Relaxed crystal structures

BaHgSe2 (Pmc21), relaxed in PBE:
{"group": "Pmc2_1", "cell": {"a": 4.434, "b": 15.136, "c": 7.717}, "sites": [["Ba", "2a", 0, 0.101, 0], ["Ba", "2a", 0, 0.3906, 0.3246], ["Hg", "2b", 0.5, 0.1431, 0.5072], ["Hg", "2b", 0.5, 0.3525, 0.8419], ["Se", "2a", 0, 0.2253, 0.6209], ["Se", "2b", 0.5, 0.017, 0.276], ["Se", "2b", 0.5, 0.2609, 0.1117], ["Se", "2b", 0.5, 0.4706, 0.6145]]}

BaHgGeSe4 (Ama2), relaxed in PBE:
{"group": "Ama2", "cell": {"a": 11.53, "b": 11.265, "c": 6.792}, "sites": [["Ba", "4a", 0, 0, 0], ["Hg", "4b", 0.25, 0.3407, 0.0666], ["Ge", "4b", 0.25, 0.2183, 0.5157], ["Se", "8c", 0.085, 0.2323, 0.3003], ["Se", "4b", 0.25, 0.0654, 0.7544], ["Se", "4b", 0.25, 0.4031, 0.6987]]}

BaGe2P2 (P42mc), relaxed in PBE:
{"group": "P4_2mc", "cell": {"a": 7.703, "c": 8.6}, "sites": [["Ba", "2a", 0, 0, 0.25], ["Ba", "2c", 0, 0.5, 0.7187], ["Ge", "4e", 0.1668, 0.5, 0.1299], ["Ge", "4e", 0.3312, 0.5, 0.3804], ["P", "8f", 0.2331, 0.2479, -0.0106]]}

BaAlGeH (P3m1), relaxed in PBE:
{"group": "P3m1", "cell": {"a": 4.373, "c": 5.234}, "sites": [["Ba", "1a", 0, 0, 0], ["Al", "1c", "2/3", "1/3", 0.5401], ["Ge", "1b", "1/3", "2/3", 0.4514], ["H", "1c", "2/3", "1/3", 0.8723]]}

BaAlSiH (P3m1), relaxed in PBE:
{"group": "P3m1", "cell": {"a": 4.329, "c": 5.216}, "sites": [["Ba", "1a", 0, 0, 0], ["Al", "1c", "2/3", "1/3", 0.5366], ["Si", "1b", "1/3", "2/3", 0.4575], ["H", "1c", "2/3", "1/3", 0.8709]]}

Ba2IrH5 (I4mm), relaxed in PBE:
{"group": "I4mm", "cell": {"a": 5.654, "c": 8.28}, "sites": [["Ba", "4b", 0, 0.5, 0.25], ["Ir", "2a", 0, 0, 0.0074], ["H", "8c", 0.2119, 0.2119, -0.0019], ["H", "2a", 0, 0, 0.2235]]}

Ba2CdP2 (Cmc21), relaxed in PBE:
{"group": "Cmc2_1", "cell": {"a": 4.497, "b": 17.111, "c": 8.043}, "sites": [["Ba", "4a", 0, 0.2965, 0.56], ["Ba", "4a", 0, 0.4585, 0.2181], ["Cd", "4a", 0, 0.095, 0.3672], ["P", "4a", 0, 0.0582, 0.0238], ["P", "4a", 0, 0.3282, 0.9448]]}

BaReN3 (Cmcm), no spin, relaxed in PBE:
{"group": "Cmcm", "cell": {"a": 7.958, "b": 7.134, "c": 6.427}, "sites": [["Ba", "4c", 0, 0.6416, 0.25], ["Re", "4c", 0, 0.1402, 0.25], ["N", "4a", 0, 0, 0], ["N", "8g", 0.1719, 0.2964, 0.25]]}

BaBeAsH (P3m1), relaxed in PBE:
{"group": "P3m1", "cell": {"a": 4.131, "c": 5.015}, "sites": [["Ba", "1a", 0, 0, 0], ["Be", "1c", "2/3", "1/3", 0.5599], ["As", "1b", "1/3", "2/3", 0.474], ["H", "1c", "2/3", "1/3", 0.8499]]}

BaBePH (P3m1), relaxed in PBE:
{"group": "P3m1", "cell": {"a": 4.016, "c": 4.962}, "sites": [["Ba", "1a", 0, 0, 0], ["Be", "1c", "2/3", "1/3", 0.5483], ["P", "1b", "1/3", "2/3", 0.4742], ["H", "1c", "2/3", "1/3", 0.8416]]}

BaBe2As2 (I4/mmm), no spin, relaxed in PBE:
{"group": "I4/mmm", "cell": {"a": 3.877, "c": 13.221}, "sites": [["Ba", "2a", 0, 0, 0], ["Be", "4d", 0, 0.5, 0.25], ["As", "4e", 0, 0, 0.3496]]}

BaBeSbH (P3m1), relaxed in PBE:
{"group": "P3m1", "cell": {"a": 4.364, "c": 5.19}, "sites": [["Ba", "1a", 0, 0, 0], ["Be", "1c", "2/3", "1/3", 0.5902], ["Sb", "1b", "1/3", "2/3", 0.482], ["H", "1c", "2/3", "1/3", 0.8709]]}

BaBeAsH (P4/nmm), no spin, relaxed in PBE:
{"group": "P4/nmm", "origin": 2, "cell": {"a": 4.033, "c": 9.525}, "sites": [["Ba", "2c", 0.25, 0.25, 0.1733], ["Be", "2b", 0.75, 0.25, 0.5], ["As", "2c", 0.25, 0.25, 0.6338], ["H", "2a", 0.75, 0.25, 0]]}

BaZnAsH (P3m1), relaxed in PBE:
{"group": "P3m1", "cell": {"a": 4.366, "c": 5.079}, "sites": [["Ba", "1a", 0, 0, 0], ["Zn", "1c", "2/3", "1/3", 0.5482], ["As", "1b", "1/3", "2/3", 0.4516], ["H", "1c", "2/3", "1/3", 0.8889]]}

BaZnSbH (P3m1), relaxed in PBE:
{"group": "P3m1", "cell": {"a": 4.592, "c": 5.212}, "sites": [["Ba", "1a", 0, 0, 0], ["Zn", "1c", "2/3", "1/3", 0.5811], ["Sb", "1b", "1/3", "2/3", 0.4622], ["H", "1c", "2/3", "1/3", 0.9106]]}

BaZnSbH (P4/nmm), no spin, relaxed in PBE:
{"group": "P4/nmm", "origin": 2, "cell": {"a": 4.533, "c": 9.373}, "sites": [["Ba", "2c", 0.25, 0.25, 0.1498], ["Zn", "2b", 0.75, 0.25, 0.5], ["Sb", "2c", 0.25, 0.25, 0.6735], ["H", "2a", 0.75, 0.25, 0]]}
